Relaxed structures from a DFT study of gaseous Zr(OEt); name: ethoxozirconium

They can include metastable forms and fragments. An ion may have rearranged or come apart. Learned potentials proposed many of the starting structures.

The neutral form of Zr(OEt) (2 C, 5 H, 1 O and 1 Zr atoms, doublet), relaxed in ωB97X-D3(BJ):
9
pbc="F F F"
Zr 2.748 -1.549 0.163
C -1.004 -0.126 -0.277
C 0.249 0.559 0.235
O 1.349 -0.328 0.216
H -1.25 -0.989 0.346
H -1.846 0.571 -0.257
H -0.86 -0.469 -1.304
H 0.502 1.425 -0.385
H 0.112 0.906 1.264

The cation of Zr(OEt) (2 C, 5 H, 1 O and 1 Zr atoms, charge +1, triplet), relaxed in ωB97X-D3(BJ):
9
pbc="F F F"
Zr 2.005 -0.088 -2.413
C -0.717 -0.581 0.505
C 0.152 0.611 0.178
O 0.984 0.321 -0.972
H -1.38 -0.824 -0.328
H -1.335 -0.341 1.373
H -0.11 -1.454 0.751
H 0.834 0.863 0.991
H -0.434 1.493 -0.085

The anion of Zr(OEt) (2 C, 5 H, 1 O and 1 Zr atoms, charge -1, triplet), relaxed in ωB97X-D3(BJ):
9
pbc="F F F"
Zr 2.727 -1.672 0.094
C -0.984 -0.109 -0.306
C 0.255 0.559 0.283
O 1.355 -0.278 0.248
H -1.222 -1.016 0.256
H -1.847 0.567 -0.273
H -0.797 -0.395 -1.344
H 0.469 1.483 -0.279
H 0.045 0.862 1.321
